Relaxed structures from a DFT study of SiBr2N(CH3)2 adsorbed on Si-terminated NbSi2(10-12)

They can include metastable forms and reference structures, such as a clean host or a free molecule. Learned potentials proposed many of the starting structures, and made any amorphous part.

A slab (Br2C2H6NNb27Si61), relaxed in rev-vdW-DF2 with the first 45 atoms held:
99
Lattice="14.3393 0 0 -4.658 10.7008 0 0 0 25" pbc="T T F"
Si 10.837 1.617 6
Si 6.56 2.243 6.037
Si -0.275 5.184 6
Si 9.787 5.81 6.037
Si 2.952 8.751 6
Si -1.325 9.377 6.037
Si 13.782 0.504 6.487
Si 2.67 4.071 6.487
Si 5.897 7.638 6.487
Nb 8.364 0.541 6.881
Si 4.105 1.081 6.863
Nb 11.592 4.108 6.881
Si 7.332 4.648 6.863
Nb 0.479 7.674 6.881
Si 10.559 8.215 6.863
Nb 0.284 2.986 7.313
Nb 3.511 6.553 7.313
Nb 6.738 10.12 7.313
Nb 1.702 0.082 7.744
Nb 4.929 3.648 7.744
Nb 8.156 7.215 7.744
Si 9.119 3.031 7.763
Si -1.993 6.598 7.763
Si 1.234 10.165 7.763
Si 12.238 1.901 8.138
Si 1.126 5.468 8.138
Si 4.353 9.035 8.138
Si 6.803 2.023 8.588
Si 2.526 2.649 8.626
Si 10.03 5.59 8.588
Si 5.753 6.216 8.626
Si -1.082 9.157 8.588
Si 8.981 9.783 8.626
Si 9.748 0.911 9.076
Si -1.364 4.478 9.076
Si 1.863 8.045 9.076
Nb 4.331 0.947 9.47
Si 0.071 1.487 9.451
Nb 7.558 4.514 9.47
Si 3.298 5.054 9.451
Nb 10.785 8.081 9.47
Si 6.525 8.621 9.451
Nb 10.589 3.393 9.901
Nb -0.523 6.96 9.901
Nb 2.704 10.526 9.901
Nb 12.003 0.492 10.312
Si 5.09 3.438 10.333
Nb 0.89 4.062 10.307
Si 8.316 6.996 10.322
Nb 4.118 7.631 10.307
Si -2.808 10.556 10.315
Si 8.221 2.293 10.748
Si 11.445 5.873 10.707
Si 0.335 9.435 10.703
Si 2.706 2.437 11.239
Si 12.839 3.065 11.178
Si 5.945 5.984 11.225
Si 1.719 6.628 11.165
Si 4.946 10.209 11.181
Si 9.185 9.569 11.263
Si 5.731 1.329 11.701
Si 8.953 4.894 11.689
Si -2.19 8.457 11.71
Nb 0.315 1.38 12.044
Nb 3.531 4.959 12.021
Nb 6.762 8.518 12.037
Si 10.475 1.884 12.212
Si -0.655 5.458 12.203
Si 2.615 8.997 12.202
Nb 3.35 0.206 12.384
Nb 9.81 7.34 12.416
Nb 6.596 3.781 12.466
Nb 0.065 7.99 12.85
Si 12.275 0.227 12.949
Nb 7.965 0.876 12.938
Si 1.172 3.783 12.939
Nb 11.203 4.457 12.867
Si 4.41 7.318 12.951
Si 7.422 6.235 13.162
Si -3.67 9.77 13.218
Si 4.212 2.691 13.269
Si 0.993 10.32 13.463
Si 12.807 2.594 13.575
Si 8.982 3.321 13.572
Si 1.681 6.163 13.554
Si -2.2 6.859 13.603
Si 4.955 9.715 13.56
Si 6.237 3.342 14.966
H 3.873 4.925 15.242
N 4.395 2.855 15.273
H 4.531 0.768 15.693
H 2.536 3.802 15.65
Br 7.371 1.361 15.755
C 3.609 4.009 15.79
H 2.95 1.517 16.044
C 4.041 1.665 16.086
Br 6.694 4.676 16.766
H 3.827 4.155 16.858
H 4.351 1.824 17.131

A slab (Br2C2H6NNb27Si61), relaxed in rev-vdW-DF2 with the first 45 atoms held:
99
Lattice="14.3393 0 0 -4.658 10.7008 0 0 0 25" pbc="T T F"
Si 10.837 1.617 6
Si 6.56 2.243 6.037
Si -0.275 5.184 6
Si 9.787 5.81 6.037
Si 2.952 8.751 6
Si -1.325 9.377 6.037
Si 13.782 0.504 6.487
Si 2.67 4.071 6.487
Si 5.897 7.638 6.487
Nb 8.364 0.541 6.881
Si 4.105 1.081 6.863
Nb 11.592 4.108 6.881
Si 7.332 4.648 6.863
Nb 0.479 7.674 6.881
Si 10.559 8.215 6.863
Nb 0.284 2.986 7.313
Nb 3.511 6.553 7.313
Nb 6.738 10.12 7.313
Nb 1.702 0.082 7.744
Nb 4.929 3.648 7.744
Nb 8.156 7.215 7.744
Si 9.119 3.031 7.763
Si -1.993 6.598 7.763
Si 1.234 10.165 7.763
Si 12.238 1.901 8.138
Si 1.126 5.468 8.138
Si 4.353 9.035 8.138
Si 6.803 2.023 8.588
Si 2.526 2.649 8.626
Si 10.03 5.59 8.588
Si 5.753 6.216 8.626
Si -1.082 9.157 8.588
Si 8.981 9.783 8.626
Si 9.748 0.911 9.076
Si -1.364 4.478 9.076
Si 1.863 8.045 9.076
Nb 4.331 0.947 9.47
Si 0.071 1.487 9.451
Nb 7.558 4.514 9.47
Si 3.298 5.054 9.451
Nb 10.785 8.081 9.47
Si 6.525 8.621 9.451
Nb 10.589 3.393 9.901
Nb -0.523 6.96 9.901
Nb 2.704 10.526 9.901
Nb 12.006 0.492 10.309
Si 5.08 3.425 10.319
Nb 0.892 4.059 10.306
Si 8.315 6.998 10.324
Nb 4.122 7.639 10.314
Si -2.803 10.557 10.325
Si 8.225 2.311 10.706
Si 11.447 5.87 10.713
Si 0.333 9.438 10.712
Si 12.835 3.066 11.174
Si 5.957 5.997 11.242
Si 1.723 6.632 11.18
Si 4.973 10.234 11.155
Si 2.724 2.427 11.252
Si 9.181 9.567 11.263
Si 5.713 1.336 11.712
Si 8.94 4.908 11.687
Si -2.175 8.461 11.713
Nb 0.307 1.38 12.043
Nb 3.531 4.935 12.038
Nb 6.757 8.516 12.039
Si 10.463 1.908 12.216
Si -0.651 5.469 12.215
Si 2.576 9.01 12.226
Nb 3.362 0.205 12.411
Nb 6.583 3.781 12.392
Nb 9.813 7.341 12.411
Si 12.253 0.237 12.94
Nb 7.994 0.896 12.896
Si 1.151 3.781 12.942
Nb 11.188 4.46 12.868
Si 4.4 7.289 12.909
Nb 0.087 8.017 12.871
Si 4.196 2.626 13.212
Si 7.435 6.196 13.207
Si -3.682 9.768 13.216
Si 12.838 2.634 13.569
Si 8.901 3.318 13.595
Si 1.669 6.137 13.572
Si -2.195 6.867 13.609
Si 4.859 9.575 13.578
Si 1.028 10.43 13.585
Si 8.764 0.693 15.384
H 2.801 8.797 15.511
N 4.795 9.574 15.521
H 4.091 7.591 15.809
H 6.873 9.934 15.812
H 6.354 8.232 16.003
C 3.761 8.621 16.017
C 6.083 9.282 16.2
Br 10.517 1.845 16.314
Br 7.252 0.855 17.089
H 3.628 8.762 17.099
H 5.975 9.441 17.283

A slab (Br2C2H6NNb27Si61), relaxed in rev-vdW-DF2 with the first 45 atoms held:
99
Lattice="14.3393 0 0 -4.658 10.7008 0 0 0 25" pbc="T T F"
Si 10.837 1.617 6
Si 6.56 2.243 6.037
Si -0.275 5.184 6
Si 9.787 5.81 6.037
Si 2.952 8.751 6
Si -1.325 9.377 6.037
Si 13.782 0.504 6.487
Si 2.67 4.071 6.487
Si 5.897 7.638 6.487
Nb 8.364 0.541 6.881
Si 4.105 1.081 6.863
Nb 11.592 4.108 6.881
Si 7.332 4.648 6.863
Nb 0.479 7.674 6.881
Si 10.559 8.215 6.863
Nb 0.284 2.986 7.313
Nb 3.511 6.553 7.313
Nb 6.738 10.12 7.313
Nb 1.702 0.082 7.744
Nb 4.929 3.648 7.744
Nb 8.156 7.215 7.744
Si 9.119 3.031 7.763
Si -1.993 6.598 7.763
Si 1.234 10.165 7.763
Si 12.238 1.901 8.138
Si 1.126 5.468 8.138
Si 4.353 9.035 8.138
Si 6.803 2.023 8.588
Si 2.526 2.649 8.626
Si 10.03 5.59 8.588
Si 5.753 6.216 8.626
Si -1.082 9.157 8.588
Si 8.981 9.783 8.626
Si 9.748 0.911 9.076
Si -1.364 4.478 9.076
Si 1.863 8.045 9.076
Nb 4.331 0.947 9.47
Si 0.071 1.487 9.451
Nb 7.558 4.514 9.47
Si 3.298 5.054 9.451
Nb 10.785 8.081 9.47
Si 6.525 8.621 9.451
Nb 10.589 3.393 9.901
Nb -0.523 6.96 9.901
Nb 2.704 10.526 9.901
Nb 12.002 0.488 10.307
Si 5.095 3.434 10.308
Nb 0.904 4.056 10.32
Si 8.305 6.992 10.316
Nb 4.118 7.621 10.296
Si -2.813 10.563 10.314
Si 8.219 2.298 10.703
Si 11.452 5.86 10.704
Si 0.347 9.435 10.733
Si 12.838 3.059 11.185
Si 5.959 6.004 11.245
Si 1.714 6.635 11.161
Si 9.187 9.57 11.221
Si 4.956 10.193 11.178
Si 2.745 2.421 11.275
Si 8.929 4.904 11.711
Si -2.166 8.47 11.71
Si 5.667 1.34 11.802
Nb 0.31 1.385 12.032
Nb 3.535 4.973 12.012
Nb 6.769 8.51 12.037
Si 10.469 1.866 12.207
Si -0.628 5.443 12.212
Si 2.587 9.029 12.179
Nb 3.328 0.171 12.428
Nb 6.592 3.777 12.384
Nb 9.785 7.357 12.406
Nb 7.974 0.868 12.838
Nb 11.18 4.392 12.834
Si 4.388 7.364 12.925
Nb 0.097 8.014 12.918
Si 12.295 0.186 12.954
Si 1.181 3.787 12.97
Si 7.412 6.198 13.216
Si -3.759 9.787 13.231
Si 4.198 2.813 13.26
Si 1.79 6.209 13.547
Si -2.291 6.706 13.478
Si 12.753 2.522 13.58
Si 8.923 3.258 13.565
Si 4.914 9.721 13.582
Si 1.013 10.42 13.716
Si 3.569 1.135 14.792
H 6.277 2.472 15.216
Br -1.176 7.5 15.38
N 5.223 0.645 15.512
C 6.138 1.709 15.989
H 7.119 1.268 16.231
H -0.326 9.605 16.347
Br 2.317 1.804 16.564
C 0.459 10.326 16.588
H 1.421 9.802 16.699
H 5.713 2.178 16.891
H 4.858 0.123 17.535

A slab (Br2C2H6NNb27Si61), relaxed in rev-vdW-DF2 with the first 45 atoms held:
99
Lattice="14.3393 0 0 -4.658 10.7008 0 0 0 25" pbc="T T F"
Si 10.837 1.617 6
Si 6.56 2.243 6.037
Si -0.275 5.184 6
Si 9.787 5.81 6.037
Si 2.952 8.751 6
Si -1.325 9.377 6.037
Si 13.782 0.504 6.487
Si 2.67 4.071 6.487
Si 5.897 7.638 6.487
Nb 8.364 0.541 6.881
Si 4.105 1.081 6.863
Nb 11.592 4.108 6.881
Si 7.332 4.648 6.863
Nb 0.479 7.674 6.881
Si 10.559 8.215 6.863
Nb 0.284 2.986 7.313
Nb 3.511 6.553 7.313
Nb 6.738 10.12 7.313
Nb 1.702 0.082 7.744
Nb 4.929 3.648 7.744
Nb 8.156 7.215 7.744
Si 9.119 3.031 7.763
Si -1.993 6.598 7.763
Si 1.234 10.165 7.763
Si 12.238 1.901 8.138
Si 1.126 5.468 8.138
Si 4.353 9.035 8.138
Si 6.803 2.023 8.588
Si 2.526 2.649 8.626
Si 10.03 5.59 8.588
Si 5.753 6.216 8.626
Si -1.082 9.157 8.588
Si 8.981 9.783 8.626
Si 9.748 0.911 9.076
Si -1.364 4.478 9.076
Si 1.863 8.045 9.076
Nb 4.331 0.947 9.47
Si 0.071 1.487 9.451
Nb 7.558 4.514 9.47
Si 3.298 5.054 9.451
Nb 10.785 8.081 9.47
Si 6.525 8.621 9.451
Nb 10.589 3.393 9.901
Nb -0.523 6.96 9.901
Nb 2.704 10.526 9.901
Nb 12.011 0.486 10.312
Si 5.08 3.418 10.325
Nb 0.895 4.055 10.305
Si 8.335 6.993 10.342
Nb 4.111 7.631 10.303
Si -2.8 10.553 10.321
Si 8.226 2.302 10.714
Si 11.437 5.893 10.715
Si 0.328 9.438 10.708
Si 12.846 3.043 11.137
Si 5.921 5.972 11.177
Si 1.726 6.632 11.175
Si 4.947 10.2 11.185
Si 2.729 2.429 11.262
Si 9.176 9.546 11.264
Si 5.703 1.322 11.704
Si 8.935 4.91 11.745
Si -2.188 8.454 11.716
Nb 0.315 1.369 12.035
Nb 3.532 4.942 12.037
Nb 6.742 8.51 12.023
Si 10.441 1.895 12.234
Si -0.63 5.451 12.189
Si 2.565 9.02 12.208
Nb 3.353 0.199 12.409
Nb 6.578 3.77 12.42
Nb 9.794 7.335 12.494
Nb 7.95 0.855 12.838
Nb 11.232 4.445 12.847
Si 1.157 3.796 12.938
Si 4.393 7.325 12.938
Nb 0.08 8.013 12.861
Si 12.23 0.207 12.961
Si 4.219 2.63 13.213
Si 7.263 6.225 13.16
Si -3.674 9.793 13.202
Si 12.843 2.579 13.513
Si 1.709 6.178 13.573
Si -2.123 6.829 13.589
Si 4.855 9.67 13.576
Si 1.029 10.434 13.605
Si 8.86 3.217 13.65
Si 10.481 4.801 15.25
Br 9.239 6.812 15.476
H 10.705 2.019 15.586
N 9.155 3.49 15.608
H 9.078 1.405 16.009
H 7.407 4.648 15.952
C 9.78 2.243 16.139
H 7.271 2.916 16.376
C 7.935 3.794 16.393
H 10.02 2.377 17.204
Br 11.674 4.86 17.19
H 8.214 4.026 17.433

A slab (Br2C2H6NNb27Si61), relaxed in rev-vdW-DF2 with the first 45 atoms held:
99
Lattice="14.3393 0 0 -4.658 10.7008 0 0 0 25" pbc="T T F"
Si 10.837 1.617 6
Si 6.56 2.243 6.037
Si -0.275 5.184 6
Si 9.787 5.81 6.037
Si 2.952 8.751 6
Si -1.325 9.377 6.037
Si 13.782 0.504 6.487
Si 2.67 4.071 6.487
Si 5.897 7.638 6.487
Nb 8.364 0.541 6.881
Si 4.105 1.081 6.863
Nb 11.592 4.108 6.881
Si 7.332 4.648 6.863
Nb 0.479 7.674 6.881
Si 10.559 8.215 6.863
Nb 0.284 2.986 7.313
Nb 3.511 6.553 7.313
Nb 6.738 10.12 7.313
Nb 1.702 0.082 7.744
Nb 4.929 3.648 7.744
Nb 8.156 7.215 7.744
Si 9.119 3.031 7.763
Si -1.993 6.598 7.763
Si 1.234 10.165 7.763
Si 12.238 1.901 8.138
Si 1.126 5.468 8.138
Si 4.353 9.035 8.138
Si 6.803 2.023 8.588
Si 2.526 2.649 8.626
Si 10.03 5.59 8.588
Si 5.753 6.216 8.626
Si -1.082 9.157 8.588
Si 8.981 9.783 8.626
Si 9.748 0.911 9.076
Si -1.364 4.478 9.076
Si 1.863 8.045 9.076
Nb 4.331 0.947 9.47
Si 0.071 1.487 9.451
Nb 7.558 4.514 9.47
Si 3.298 5.054 9.451
Nb 10.785 8.081 9.47
Si 6.525 8.621 9.451
Nb 10.589 3.393 9.901
Nb -0.523 6.96 9.901
Nb 2.704 10.526 9.901
Nb 12.012 0.493 10.317
Si 5.079 3.414 10.323
Nb 0.9 4.052 10.305
Nb 4.111 7.633 10.299
Si -2.8 10.555 10.325
Si 8.346 7.005 10.351
Si 8.217 2.304 10.714
Si 11.446 5.875 10.731
Si 0.34 9.437 10.697
Si 12.85 3.064 11.159
Si 5.913 5.969 11.16
Si 1.726 6.624 11.16
Si 4.943 10.204 11.181
Si 2.732 2.428 11.263
Si 9.182 9.544 11.272
Si 5.705 1.324 11.721
Si 8.932 4.912 11.721
Si -2.182 8.47 11.703
Nb 0.316 1.375 12.037
Nb 3.533 4.947 12.036
Nb 6.736 8.51 12.027
Si 10.461 1.867 12.203
Si -0.639 5.458 12.214
Si 2.582 9.035 12.215
Nb 3.361 0.2 12.416
Nb 6.577 3.778 12.416
Nb 9.819 7.334 12.528
Nb 0.098 8.039 12.831
Nb 7.967 0.875 12.871
Si 1.158 3.823 12.941
Nb 11.197 4.433 12.88
Si 4.381 7.351 12.928
Si 12.266 0.173 12.963
Si 7.256 6.227 13.136
Si 4.204 2.635 13.221
Si -3.659 9.793 13.217
Si 12.786 2.528 13.526
Si 8.895 3.242 13.547
Si 1.78 6.249 13.558
Si 4.894 9.711 13.581
Si 1.038 10.417 13.608
Si -2.098 6.825 13.669
Si 10.801 5.259 15.265
Br 9.058 6.869 15.386
H -0.806 4.832 15.497
N -2.142 6.487 15.636
H -0.047 6.384 15.962
C -0.934 5.747 16.093
H -3.099 8.337 16.08
C -2.307 7.694 16.48
H -1.361 8.259 16.476
Br 10.537 4.165 17.25
H -1.054 5.477 17.153
H -2.555 7.397 17.511
